Relaxed point defects in BiTb7O12 (Pa-3)

Each is one defect in a periodic cell, named by the atoms that it adds and removes. Nearby atoms may have rearranged, and its site needn't be the most stable one. Unless it was free, the lattice is the bulk crystal's, which may come from another functional.

O in place of one Tb atom (Bi4O49Tb27, charge -5), relaxed in r2SCAN:
80
Lattice="10.7278 0 0 0 10.7278 0 0 0 10.7278" pbc="T T T"
Tb 5.387 0.005 0.031
Tb 8.036 2.345 0.014
Tb 2.707 3.009 0.044
Tb -0.001 5.331 0.048
Tb 8.071 7.691 0.018
Bi 0.072 10.679 0.048
Bi 5.228 5.499 0.194
Tb 2.869 8.24 0.223
O 3.841 1.344 1.048
O 1.341 6.775 1.032
O 6.922 3.91 1.108
O 9.199 9.322 1.153
O 1.059 3.827 1.407
O 6.62 6.886 1.418
O 6.788 1.023 1.516
O 9.62 1.572 1.465
O 9.352 6.362 1.549
O 3.95 6.779 1.504
O 4.435 9.376 1.489
O 3.953 4.074 1.631
O 1.453 9.584 1.618
Tb 5.439 2.638 2.398
Tb 10.694 7.993 2.364
Tb 8.395 0.024 2.75
Tb 2.522 5.513 2.656
Tb 3.072 10.724 2.713
Tb 7.715 5.301 2.763
Tb 5.254 7.801 3.04
Tb 0.047 2.687 3.066
O 1.382 1.024 3.872
O 6.642 3.605 3.898
O 9.379 4.236 3.86
O 1.072 6.91 3.945
O 6.792 9.705 3.885
O 4.274 1.508 3.995
O 9.689 9.223 4.021
O 3.888 6.419 4.076
O 7.09 6.853 4.136
O 1.549 3.932 4.325
O 3.794 9.286 4.274
O 9.248 1.373 4.379
Tb 8.036 8.342 5.347
Tb 2.703 2.335 5.431
Tb 8.002 3.019 5.441
Bi 0.038 5.341 5.359
Tb 2.734 7.663 5.42
Tb 0.017 10.713 5.406
Bi 5.372 10.652 5.394
O 6.899 1.336 6.469
O 9.166 6.795 6.545
O 1.491 9.345 6.483
O 3.669 3.815 6.635
O 1.059 1.479 6.793
O 9.726 3.827 6.81
O 6.528 9.161 6.825
O 4.126 7.108 6.936
O 9.379 9.692 6.936
O 3.941 1.018 6.973
O 1.362 6.442 6.952
O 6.911 4.076 7.129
Tb 5.323 2.74 7.738
Tb 10.724 8.032 7.755
Tb 3.061 5.374 7.998
Tb 8.368 5.343 8.089
Tb 2.367 10.652 8.102
Tb 7.723 10.721 8.079
Tb 0.048 2.696 8.417
Tb 5.363 8.032 8.401
O 9.359 1.086 9.21
O 6.821 6.527 9.2
O 1.39 4.31 9.251
O 4 9.649 9.311
O 6.438 1.512 9.358
O 4.234 3.805 9.39
O 9.71 6.866 9.401
O 1.09 9.158 9.396
O 1.577 1.385 9.649
O 3.841 6.764 9.575
O 9.233 3.95 9.694
O 6.94 9.38 9.723

O in place of one Tb atom (Bi4O49Tb27, charge -2, atomic moments summing to 0.9 μB), loosely relaxed in r2SCAN:
80
Lattice="10.7278 0 0 0 10.7278 0 0 0 10.7278" pbc="T T T"
Tb 8.077 7.675 0
Tb 2.716 8.375 0.01
O 3.836 1.349 1.031
O 6.901 3.929 1.012
O 1.495 6.747 1.02
O 9.169 9.34 1.096
O 1.039 3.815 1.337
O 9.607 1.553 1.373
O 6.462 6.908 1.363
O 4.336 9.221 1.386
O 6.759 1.037 1.456
O 9.344 6.384 1.476
O 1.407 9.609 1.537
O 3.938 4.209 1.557
Tb 5.415 2.673 2.334
Tb 10.677 8.018 2.305
Tb 2.35 5.375 2.639
Tb 3.036 10.721 2.633
Tb 8.381 0.051 2.679
Tb 7.693 5.325 2.719
Tb 0.002 2.678 2.995
Tb 5.405 7.966 3.027
O 3.8 6.664 3.603
O 1.366 1.017 3.791
O 6.62 3.642 3.824
O 9.356 4.253 3.808
O 1.005 6.895 3.889
O 6.741 9.748 3.868
O 4.321 1.476 3.957
O 9.653 9.227 3.956
O 7.119 6.918 4.057
O 1.555 3.922 4.207
O 9.223 1.386 4.303
O 3.859 9.383 4.294
Tb 2.606 7.72 5.207
Tb 2.657 2.316 5.34
Tb 8.054 8.353 5.339
Bi 5.357 10.7 5.346
Tb 10.706 10.726 5.344
Tb 7.989 3.026 5.359
Bi 10.722 5.329 5.352
O 6.831 1.309 6.349
O 1.48 9.333 6.355
O 9.171 6.769 6.476
O 3.555 3.73 6.649
O 1.066 1.462 6.723
O 6.419 9.212 6.736
O 3.981 0.929 6.806
O 9.723 3.811 6.751
O 4.027 7.251 6.81
O 1.401 6.474 6.851
O 9.346 9.678 6.882
O 6.949 3.978 7.129
O 5.108 6.244 7.064
Tb 5.306 2.73 7.665
Tb 10.723 8.023 7.679
Tb 8.374 5.31 8.041
Tb 3.08 5.38 7.956
Tb 2.348 10.652 8.004
Tb 7.695 10.724 8.03
Tb 0.071 2.706 8.353
Tb 5.424 8.009 8.42
O 9.332 1.105 9.127
O 1.426 4.324 9.203
O 3.981 9.682 9.226
O 6.4 1.472 9.291
O 6.866 6.44 9.259
O 9.721 6.887 9.345
O 1.12 9.163 9.293
O 4.292 3.802 9.352
O 1.582 1.387 9.582
O 6.919 9.341 9.647
O 9.269 3.956 9.652
O 3.842 6.804 9.661
Tb 8.024 2.345 10.649
Bi 0.004 0 10.697
Tb 2.695 3.02 10.709
Tb 0.021 5.353 10.695
Bi 5.372 5.36 10.717
Tb 5.365 10.717 10.705

O in place of one Tb atom (Bi4O49Tb27, charge -4, atomic moments summing to 0.8 μB), loosely relaxed in r2SCAN:
80
Lattice="10.7278 0 0 0 10.7278 0 0 0 10.7278" pbc="T T T"
Tb 2.703 3.014 0.037
Tb 0.008 5.335 0.046
Tb 8.083 7.682 0.024
Tb 5.387 10.725 0.035
Bi 0.074 10.681 0.052
Bi 5.223 5.493 0.2
Tb 2.862 8.25 0.226
O 3.838 1.35 1.047
O 6.825 3.973 1.029
O 1.353 6.768 1.043
O 9.193 9.323 1.147
O 1.087 3.825 1.401
O 6.587 6.833 1.394
O 6.786 1.05 1.509
O 9.607 1.592 1.459
O 9.346 6.364 1.537
O 3.971 6.754 1.49
O 4.426 9.363 1.491
O 3.976 4.104 1.593
O 1.454 9.578 1.617
Tb 5.413 2.623 2.397
Tb 10.692 7.995 2.369
Tb 8.395 0.034 2.75
Tb 2.509 5.509 2.67
Tb 3.064 10.726 2.719
Tb 7.721 5.296 2.763
Tb 0.053 2.686 3.063
Tb 5.252 7.808 3.053
O 6.673 3.587 3.85
O 1.381 1.027 3.877
O 9.39 4.241 3.853
O 1.067 6.908 3.948
O 6.786 9.698 3.865
O 4.265 1.522 3.998
O 9.688 9.231 4.015
O 3.885 6.433 4.072
O 7.103 6.859 4.097
O 1.566 3.934 4.32
O 3.795 9.298 4.281
O 9.252 1.378 4.377
Tb 8.043 8.346 5.336
Tb 2.698 2.332 5.446
Tb 8.012 3.017 5.432
Bi 0.04 5.345 5.362
Tb 2.722 7.677 5.419
Tb 0.015 10.715 5.407
Bi 5.371 10.657 5.393
O 6.903 1.347 6.476
O 9.153 6.789 6.546
O 1.483 9.343 6.488
O 3.656 3.793 6.701
O 1.06 1.474 6.801
O 9.72 3.824 6.818
O 6.527 9.152 6.818
O 9.37 9.69 6.931
O 3.954 1.012 6.983
O 1.356 6.449 6.96
O 4.105 7.126 6.956
O 6.905 4.083 7.11
Tb 5.354 2.734 7.742
Tb 10.715 8.036 7.753
Tb 3.058 5.398 7.996
Tb 8.366 5.325 8.086
Tb 2.372 10.643 8.1
Tb 7.72 10.717 8.074
Tb 0.053 2.691 8.417
Tb 5.377 8.033 8.402
O 9.347 1.091 9.22
O 1.413 4.307 9.257
O 6.769 6.446 9.262
O 4.002 9.621 9.321
O 6.432 1.503 9.362
O 4.327 3.896 9.444
O 9.686 6.864 9.397
O 1.086 9.154 9.404
O 1.588 1.387 9.647
O 3.895 6.733 9.603
O 9.242 3.953 9.702
O 6.938 9.356 9.718
Tb 8.034 2.351 10.724

O in place of one Bi atom (Bi3O49Tb28, charge -1), loosely relaxed in r2SCAN:
80
Lattice="10.7278 0 0 0 10.7278 0 0 0 10.7278" pbc="T T T"
Bi 5.326 5.372 0.013
Tb 2.608 8.39 0.013
O 6.807 3.942 0.963
O 1.521 6.685 1.018
O 3.878 1.339 1.075
O 9.744 1.45 1.307
O 8.971 9.178 1.302
O 6.75 0.961 1.416
O 1.085 3.829 1.373
O 6.524 6.869 1.415
O 4.39 9.178 1.398
O 9.362 6.335 1.465
O 3.973 4.192 1.601
O 1.554 9.418 1.741
O 8.895 2.553 1.92
Tb 5.45 2.622 2.268
Tb 10.691 8.067 2.305
Tb 8.419 0.057 2.623
Tb 7.769 5.278 2.603
Tb 2.359 5.369 2.635
Tb 3.04 10.659 2.612
Tb 0.09 2.69 3.025
Tb 5.444 7.994 2.988
O 1.483 1.032 3.836
O 4.028 6.453 3.799
O 6.469 3.809 3.923
O 9.366 4.324 3.916
O 1.109 6.879 3.95
O 6.734 9.778 3.922
O 4.495 1.382 4.016
O 9.659 9.188 4.013
O 1.623 3.917 4.232
O 6.93 6.725 4.26
O 9.315 1.367 4.365
O 3.993 9.365 4.405
Tb 2.686 2.282 5.327
Tb 8.115 2.996 5.316
Tb 5.397 5.32 5.311
Tb 8.12 8.352 5.343
Tb 0.038 10.692 5.344
Bi 5.394 10.688 5.34
Bi 0.034 5.332 5.4
Tb 2.685 7.68 5.366
O 6.8 1.293 6.258
O 1.517 9.307 6.344
O 3.869 3.912 6.384
O 9.182 6.723 6.435
O 6.306 9.25 6.637
O 4.058 0.877 6.744
O 1.12 1.499 6.671
O 4.362 6.821 6.689
O 9.639 3.779 6.781
O 9.317 9.614 6.849
O 6.75 4.21 6.852
O 1.479 6.505 6.913
Tb 5.341 2.67 7.673
Tb 0.029 8.045 7.737
Tb 3.029 5.344 8.033
Tb 7.735 10.708 8.039
Tb 8.4 5.308 8.056
Tb 2.318 10.629 8.101
Tb 0.071 2.596 8.389
Tb 5.318 8.009 8.37
O 9.195 1.242 8.931
O 6.741 6.407 9.149
O 6.365 1.461 9.248
O 1.417 4.333 9.207
O 1.24 9.035 9.204
O 4.017 9.655 9.199
O 4.302 3.807 9.291
O 9.665 6.836 9.31
O 1.77 1.506 9.423
O 3.785 6.805 9.545
O 6.895 9.295 9.568
O 9.236 3.975 9.656
Tb 8.076 2.299 10.58
Tb 2.677 2.969 10.703
Tb 0.019 5.329 10.703
Tb 8.093 7.708 10.715
Tb 5.379 10.671 10.687

O in place of one Bi atom (Bi3O49Tb28, charge -3), loosely relaxed in r2SCAN:
80
Lattice="10.7278 0 0 0 10.7278 0 0 0 10.7278" pbc="T T T"
Tb 2.644 8.434 0.026
O 1.532 6.727 1.026
O 9.258 9.394 1.031
O 3.87 1.409 1.059
O 6.928 3.928 1.1
O 1.085 3.879 1.373
O 6.389 6.797 1.365
O 4.392 9.25 1.365
O 6.733 1.063 1.513
O 9.49 1.747 1.528
O 3.998 4.287 1.531
O 9.36 6.366 1.454
O 1.537 9.456 1.716
O 8.116 8.806 1.847
Tb 5.39 2.673 2.336
Tb 10.727 8.08 2.334
Tb 2.38 5.397 2.638
Tb 7.732 5.367 2.644
Tb 3.013 10.725 2.642
Tb 8.417 0.133 2.672
Tb 0.017 2.697 2.99
Tb 5.458 8.112 2.971
O 1.419 1.099 3.837
O 9.329 4.291 3.831
O 4.043 6.463 3.803
O 1.131 6.917 3.92
O 6.766 9.763 3.943
O 4.314 1.552 3.983
O 6.437 3.875 3.98
O 9.757 9.271 3.999
O 1.606 3.996 4.239
O 3.857 9.306 4.198
O 6.931 6.79 4.268
O 9.245 1.429 4.375
Tb 5.395 5.415 5.341
Tb 2.707 7.74 5.318
Tb 8.106 8.441 5.332
Tb 0.042 0.036 5.355
Tb 2.694 2.367 5.368
Tb 8.064 3.045 5.376
Bi 0.032 5.379 5.357
Bi 5.34 10.705 5.414
O 1.551 9.375 6.345
O 6.889 1.426 6.44
O 3.868 4.049 6.376
O 9.2 6.788 6.421
O 1.054 1.558 6.7
O 4.331 6.926 6.72
O 9.649 3.852 6.771
O 6.525 9.144 6.784
O 3.909 1.191 6.95
O 6.759 4.346 6.87
O 1.446 6.505 6.872
O 9.377 9.7 6.86
Tb 5.355 2.703 7.699
Tb 0.047 8.102 7.709
Tb 3.031 5.401 8.038
Tb 8.429 5.379 8.03
Tb 2.319 0.005 8.115
Tb 7.748 0.034 8.056
Tb 0.04 2.64 8.408
Tb 5.369 8.086 8.386
O 9.212 1.278 9.007
O 6.801 6.496 9.132
O 1.398 4.384 9.193
O 1.283 9.033 9.194
O 4.041 9.719 9.198
O 6.378 1.526 9.324
O 4.209 3.807 9.262
O 9.694 6.893 9.3
O 1.674 1.53 9.487
O 3.852 6.79 9.632
O 9.219 4.044 9.675
O 6.904 9.358 9.664
Tb 5.389 0.021 10.718
Tb 8.134 2.327 10.684
Tb 2.655 2.999 10.693
Bi 5.388 5.32 10.697
Tb 0.025 5.384 10.699
Tb 8.034 7.684 10.666

O in place of one Bi atom (Bi3O49Tb28, charge -5), loosely relaxed in r2SCAN:
80
Lattice="10.7278 0 0 0 10.7278 0 0 0 10.7278" pbc="T T T"
Bi 5.319 5.339 0.028
Tb 8.092 7.692 0.008
Tb 2.607 8.363 0.014
Tb 8.284 2.321 0.122
Tb 10.585 5.152 0.152
O 6.699 3.862 0.942
O 3.876 1.323 1.044
O 1.497 6.646 1.04
O 9.002 9.147 1.257
O 1.235 3.757 1.377
O 9.281 3.848 1.449
O 6.524 6.798 1.42
O 4.403 9.145 1.366
O 6.764 1.016 1.536
O 9.664 1.271 1.48
O 9.354 6.485 1.508
O 3.972 4.221 1.58
O 1.562 9.412 1.693
Tb 5.363 2.609 2.31
Tb 10.705 8.077 2.303
Tb 7.858 5.152 2.517
Tb 2.335 5.321 2.642
Tb 3.004 10.666 2.645
Tb 8.434 10.661 2.633
Tb 10.578 2.691 2.835
Tb 5.428 7.964 3.003
O 1.412 0.982 3.845
O 3.996 6.375 3.817
O 6.451 3.768 3.935
O 6.773 9.557 3.854
O 4.282 1.502 3.961
O 9.308 4.338 4.044
O 1.091 6.85 3.953
O 9.698 9.172 4.031
O 1.546 3.897 4.208
O 3.851 9.251 4.238
O 9.197 1.384 4.337
O 6.893 6.694 4.334
Tb 2.642 2.287 5.318
Tb 5.388 5.318 5.31
Tb 2.671 7.675 5.342
Tb 0.002 10.724 5.33
Tb 8.054 2.987 5.391
Bi 0.042 5.268 5.409
Tb 8.076 8.328 5.357
Bi 5.365 10.662 5.368
O 1.509 9.327 6.33
O 3.821 3.957 6.383
O 9.215 6.719 6.445
O 6.89 1.367 6.467
O 1.038 1.487 6.688
O 4.348 6.85 6.689
O 9.625 3.761 6.785
O 6.478 9.119 6.768
O 3.932 1.069 6.885
O 6.72 4.271 6.86
O 1.47 6.531 6.95
O 9.345 9.641 6.878
Tb 5.35 2.63 7.708
Tb 0.013 8.045 7.756
Tb 2.995 5.346 8.046
Tb 8.39 5.325 8.046
Tb 7.744 0.008 8.106
Tb 2.314 10.66 8.09
Tb 0.032 2.593 8.401
Tb 5.348 8.022 8.381
O 9.227 1.22 9.052
O 1.387 4.31 9.227
O 6.742 6.415 9.154
O 1.251 9.025 9.207
O 4.031 9.678 9.203
O 6.341 1.446 9.312
O 4.277 3.818 9.286
O 9.646 6.821 9.335
O 1.721 1.482 9.443
O 9.215 3.957 9.514
O 3.764 6.8 9.538
O 6.883 9.296 9.654
Tb 2.687 2.949 10.675
Tb 5.409 10.692 10.721

O in place of one Bi atom (Bi3O49Tb28, charge -2, atomic moments summing to 0.9 μB), loosely relaxed in r2SCAN:
80
Lattice="10.7278 0 0 0 10.7278 0 0 0 10.7278" pbc="T T T"
Bi 5.327 5.372 0.014
Tb 2.617 8.393 0.002
O 3.878 1.339 1.049
O 6.803 3.944 0.963
O 1.528 6.681 1.012
O 9.733 1.454 1.314
O 8.999 9.178 1.283
O 6.744 0.959 1.431
O 1.082 3.82 1.371
O 6.53 6.864 1.413
O 4.39 9.174 1.375
O 9.366 6.329 1.469
O 3.966 4.195 1.588
O 1.549 9.423 1.719
O 8.895 2.569 1.919
Tb 5.428 2.614 2.274
Tb 10.701 8.068 2.299
Tb 8.416 0.026 2.629
Tb 7.767 5.267 2.607
Tb 2.355 5.359 2.637
Tb 3.031 10.665 2.616
Tb 0.08 2.686 3.033
Tb 5.434 8.002 2.984
O 1.459 1.028 3.836
O 4.024 6.419 3.8
O 6.47 3.796 3.929
O 9.369 4.326 3.921
O 1.109 6.872 3.941
O 6.782 9.672 3.855
O 4.387 1.462 3.972
O 9.685 9.187 4.005
O 1.613 3.918 4.231
O 6.931 6.698 4.258
O 3.922 9.315 4.301
O 9.3 1.36 4.362
Tb 2.691 2.288 5.338
Tb 8.106 2.99 5.337
Tb 5.395 5.32 5.31
Tb 2.691 7.681 5.344
Tb 8.11 8.342 5.333
Tb 0.038 10.69 5.343
Bi 5.386 10.692 5.34
Bi 0.036 5.331 5.401
O 1.532 9.313 6.343
O 6.863 1.346 6.363
O 3.868 3.936 6.383
O 9.193 6.719 6.436
O 1.088 1.496 6.679
O 4.36 6.834 6.683
O 6.409 9.176 6.682
O 4.007 0.988 6.819
O 9.64 3.784 6.787
O 6.755 4.248 6.849
O 9.339 9.619 6.848
O 1.478 6.503 6.913
Tb 5.352 2.666 7.679
Tb 0.038 8.051 7.73
Tb 3.034 5.352 8.028
Tb 7.746 10.703 8.037
Tb 8.402 5.317 8.054
Tb 2.321 10.654 8.094
Tb 0.061 2.591 8.396
Tb 5.344 8.016 8.364
O 9.203 1.234 8.955
O 1.416 4.335 9.203
O 6.75 6.406 9.157
O 1.246 9.036 9.2
O 4.026 9.658 9.18
O 6.365 1.466 9.272
O 4.298 3.815 9.297
O 9.674 6.842 9.313
O 1.747 1.503 9.438
O 3.789 6.803 9.544
O 6.897 9.295 9.597
O 9.23 3.98 9.657
Tb 8.073 2.299 10.587
Tb 2.678 2.968 10.697
Tb 0.019 5.326 10.705
Tb 8.096 7.704 10.721
Tb 5.379 10.671 10.686

Tb in place of one O atom (Bi4O47Tb29, charge +1), loosely relaxed in r2SCAN:
80
Lattice="10.7278 0 0 0 10.7278 0 0 0 10.7278" pbc="T T T"
Tb 2.74 3.291 0.001
Tb 10.681 5.345 0.033
Tb 2.808 8.072 0.132
Tb 5.461 10.717 0.077
O 3.654 1.36 1.009
O 6.918 3.992 1.121
O 1.511 6.673 1.097
O 9.086 9.279 1.229
O 9.467 1.645 1.439
O 1.078 3.862 1.404
O 6.491 6.922 1.397
O 4.301 9.177 1.439
O 4 4.331 1.544
O 9.349 6.433 1.517
O 6.669 1.095 1.589
O 1.526 9.563 1.655
Tb 5.369 2.734 2.385
Tb 10.721 8.081 2.363
Tb 8.392 0.063 2.682
Tb 2.337 5.345 2.738
Tb 7.748 5.381 2.701
Tb 3.056 10.658 2.939
Tb 10.707 2.644 2.967
Tb 5.412 8.005 3.048
O 9.325 4.246 3.809
O 6.821 9.58 3.792
O 1.376 1.038 3.869
O 4.203 1.608 3.907
O 4.005 6.395 3.86
O 1.135 6.917 3.927
O 6.429 3.835 3.995
O 9.688 9.217 3.994
O 9.204 1.397 4.335
O 1.514 3.962 4.287
O 6.911 6.724 4.321
O 3.916 9.287 4.398
Tb 10.663 0.018 5.349
Bi 5.521 0.063 5.315
Tb 2.667 2.396 5.35
Bi 10.71 5.39 5.341
Tb 8.072 8.39 5.347
Tb 8.07 3.034 5.38
Tb 5.403 5.357 5.385
Tb 2.699 7.653 5.362
O 1.462 9.298 6.314
O 3.867 3.981 6.407
O 6.956 1.438 6.513
O 9.18 6.806 6.497
O 1.092 1.495 6.745
O 4.329 6.874 6.749
O 6.415 9.228 6.744
O 4.025 1.089 6.799
O 9.677 3.852 6.772
O 9.313 9.683 6.83
O 6.765 4.302 6.9
O 1.412 6.465 6.904
Tb 5.384 2.675 7.727
Tb 10.691 8.056 7.719
Tb 2.442 10.653 7.694
Tb 3.04 5.36 7.985
Tb 8.404 5.368 8.048
Tb 7.687 10.695 8.067
Tb 0.031 2.726 8.362
Tb 5.353 8.074 8.372
O 9.171 1.358 8.992
O 6.795 6.537 9.117
O 1.41 4.34 9.236
O 4.317 3.891 9.285
O 1.314 9.135 9.33
O 6.371 1.489 9.392
O 9.715 6.844 9.352
O 3.851 9.876 9.389
O 3.884 6.766 9.558
O 9.208 4.031 9.683
O 6.752 9.323 9.689
Bi 10.093 10.31 10.115
Tb 2.174 0.107 10.696
Tb 8.035 2.412 10.723
Bi 5.493 5.379 10.705
Tb 8.087 7.736 10.689

Tb in place of one O atom (Bi4O47Tb29, charge +3), loosely relaxed in r2SCAN:
80
Lattice="10.7278 0 0 0 10.7278 0 0 0 10.7278" pbc="T T T"
Tb 10.651 5.34 0.046
Tb 8.102 7.726 0.016
Tb 2.724 3.296 0.076
Tb 2.747 7.98 0.057
Tb 5.604 10.665 0.083
O 3.701 1.404 0.979
O 6.919 3.99 1.143
O 1.485 6.666 1.106
O 9.551 1.468 1.278
O 9.098 9.278 1.265
O 1.035 3.863 1.422
O 6.453 6.925 1.38
O 4.188 9.227 1.375
O 3.964 4.342 1.536
O 9.348 6.434 1.544
O 1.446 9.674 1.495
O 6.71 1.121 1.589
Tb 5.363 2.739 2.39
Tb 10.694 8.084 2.367
Tb 8.359 0.013 2.73
Tb 7.727 5.394 2.717
Tb 2.309 5.336 2.764
Tb 10.712 2.626 2.981
Tb 5.367 8 3.026
Tb 3.008 10.673 2.973
O 9.308 4.213 3.774
O 6.787 9.564 3.782
O 1.348 1.023 3.93
O 4.17 1.595 3.898
O 3.987 6.388 3.855
O 1.12 6.917 3.921
O 6.408 3.848 3.993
O 9.681 9.221 4.04
O 9.197 1.395 4.306
O 1.47 3.919 4.288
O 6.88 6.747 4.318
O 3.883 9.283 4.38
Bi 5.495 0.053 5.319
Bi 10.677 5.41 5.314
Tb 10.628 0.019 5.389
Tb 2.66 2.385 5.385
Tb 8.039 3.042 5.353
Tb 5.392 5.365 5.384
Tb 2.703 7.62 5.353
Tb 8.054 8.37 5.366
O 1.473 9.282 6.253
O 3.864 3.969 6.406
O 6.946 1.438 6.491
O 9.185 6.814 6.501
O 9.634 3.872 6.746
O 6.432 9.242 6.745
O 4.012 1.073 6.818
O 4.326 6.876 6.764
O 1.122 1.458 6.878
O 6.751 4.31 6.9
O 1.401 6.433 6.896
O 9.346 9.676 6.94
Tb 2.429 10.542 7.646
Tb 5.381 2.678 7.718
Tb 0.005 8.029 7.735
Tb 7.697 0.008 8.031
Tb 3.037 5.328 7.982
Tb 8.368 5.405 8.035
Tb 10.697 2.822 8.306
Tb 5.382 8.079 8.36
O 9.209 1.373 8.986
O 1.399 4.285 9.249
O 6.803 6.545 9.154
O 4.272 3.827 9.295
O 1.396 9.159 9.256
O 4.003 9.851 9.302
O 6.395 1.497 9.402
O 9.729 6.905 9.38
O 3.901 6.722 9.55
O 9.175 4.055 9.662
O 6.906 9.343 9.671
Bi 10.238 0.018 10.395
Tb 2.455 0.002 10.676
Tb 7.984 2.45 10.706
Bi 5.499 5.366 10.682

Tb in place of one O atom (Bi4O47Tb29, charge +5), loosely relaxed in r2SCAN:
80
Lattice="10.7278 0 0 0 10.7278 0 0 0 10.7278" pbc="T T T"
Bi 5.196 5.44 0.064
Tb 8.061 7.754 0.059
O 6.779 3.879 0.886
O 3.857 1.412 1.036
O 1.571 6.777 1.039
O 9.25 9.297 1.094
O 4.291 9.231 1.336
O 9.592 1.548 1.448
O 1.068 3.877 1.374
O 6.73 1.015 1.532
O 9.449 6.403 1.452
O 1.426 9.647 1.54
O 3.912 4.193 1.565
O 6.675 6.894 1.7
Tb 7.853 5.122 2.228
Tb 5.323 2.633 2.274
Tb 0.035 8.051 2.331
Tb 2.997 0.063 2.619
Tb 2.403 5.41 2.568
Tb 8.378 10.642 2.611
Tb 0.042 2.661 2.945
Tb 5.269 8.144 2.89
O 1.419 1.118 3.815
O 9.334 4.244 3.802
O 4.027 6.497 3.794
O 6.792 9.466 3.835
O 4.344 1.625 3.986
O 6.584 4.221 3.979
O 1.157 6.874 3.998
O 9.739 9.193 3.98
O 9.243 1.24 4.25
O 3.781 9.396 4.212
O 1.7 4.017 4.264
Tb 7.986 2.544 5.256
Tb 4.932 5.175 5.339
Bi 0.441 5.361 5.33
Tb 0.128 10.705 5.301
Tb 2.67 2.276 5.385
Tb 8.147 5.262 5.404
Tb 2.754 7.817 5.374
Bi 5.278 10.699 5.391
Tb 8.149 8.733 5.483
O 1.538 9.356 6.434
O 3.691 3.93 6.513
O 8.908 6.907 6.475
O 6.828 1.384 6.552
O 1.003 1.553 6.703
O 9.24 3.816 6.703
O 4.324 6.845 6.68
O 6.612 4.533 6.791
O 6.449 9.231 6.823
O 3.954 1.113 6.915
O 1.426 6.532 6.894
O 9.382 9.811 6.877
Tb 10.705 8.114 7.726
Tb 5.332 2.697 7.77
Tb 2.333 0.014 8.054
Tb 2.983 5.395 8.104
Tb 7.67 10.724 8.154
Tb 10.693 2.681 8.343
Tb 8.297 5.344 8.405
Tb 5.355 8.052 8.387
O 9.305 1.122 9.181
O 1.364 4.3 9.155
O 3.971 9.681 9.176
O 6.385 1.512 9.335
O 9.631 6.876 9.309
O 1.055 9.207 9.295
O 4.302 3.929 9.379
O 6.707 6.453 9.361
O 1.503 1.455 9.569
O 3.768 6.829 9.583
O 6.858 9.329 9.721
O 9.228 3.976 9.799
Bi 0.023 0.034 10.727
Tb 5.332 0.008 10.688
Tb 8.035 2.256 10.709
Tb 2.645 3.006 10.704
Tb 0.101 5.407 10.688
Tb 2.659 8.435 10.687

Tb in place of one O atom (Bi4O47Tb29, charge +2, atomic moments summing to 0.6 μB), loosely relaxed in r2SCAN:
80
Lattice="10.7278 0 0 0 10.7278 0 0 0 10.7278" pbc="T T T"
Tb 2.769 3.314 0.043
Tb 10.68 5.348 0.04
Tb 2.808 8.073 0.107
Tb 5.453 10.716 0.083
O 3.62 1.383 0.999
O 6.925 3.993 1.129
O 1.516 6.682 1.09
O 9.122 9.302 1.221
O 9.484 1.618 1.414
O 1.08 3.859 1.41
O 6.492 6.921 1.387
O 4.28 9.184 1.441
O 4.003 4.353 1.534
O 9.355 6.451 1.521
O 6.663 1.102 1.594
O 1.523 9.6 1.598
Tb 5.376 2.743 2.395
Tb 10.725 8.083 2.362
Tb 8.39 0.065 2.688
Tb 2.333 5.349 2.746
Tb 7.754 5.387 2.705
Tb 10.708 2.634 2.972
Tb 5.409 8 3.041
Tb 3.054 10.661 2.957
O 9.328 4.236 3.799
O 6.826 9.569 3.779
O 1.373 1.028 3.907
O 4.186 1.617 3.902
O 4.007 6.388 3.857
O 1.135 6.916 3.92
O 6.434 3.836 3.994
O 9.695 9.222 4.001
O 9.207 1.395 4.337
O 1.512 3.953 4.298
O 6.91 6.725 4.321
O 3.921 9.288 4.409
Bi 5.535 0.066 5.298
Bi 10.708 5.395 5.322
Tb 8.069 8.386 5.347
Tb 10.649 0.012 5.366
Tb 2.668 2.389 5.371
Tb 8.065 3.036 5.374
Tb 5.406 5.355 5.383
Tb 2.714 7.629 5.353
O 1.478 9.277 6.284
O 3.873 3.969 6.413
O 6.96 1.44 6.51
O 9.181 6.805 6.493
O 6.409 9.236 6.738
O 4.038 1.062 6.801
O 1.12 1.454 6.849
O 9.673 3.856 6.767
O 4.332 6.863 6.753
O 6.767 4.304 6.9
O 1.414 6.448 6.901
O 9.318 9.676 6.859
Tb 5.395 2.674 7.722
Tb 10.696 8.031 7.709
Tb 2.461 10.582 7.657
Tb 3.044 5.345 7.986
Tb 8.394 5.382 8.041
Tb 7.668 10.701 8.063
Tb 10.711 2.775 8.343
Tb 5.368 8.061 8.365
O 9.176 1.36 8.976
O 6.808 6.551 9.118
O 1.412 4.301 9.245
O 4.311 3.869 9.288
O 1.291 9.183 9.296
O 6.371 1.486 9.397
O 9.723 6.855 9.358
O 3.817 9.899 9.414
O 3.891 6.762 9.555
O 9.203 4.039 9.675
O 6.742 9.326 9.696
Bi 10.046 10.326 10.115
Tb 2.144 0.129 10.706
Tb 8.028 2.415 10.725
Bi 5.515 5.378 10.7
Tb 8.088 7.745 10.693
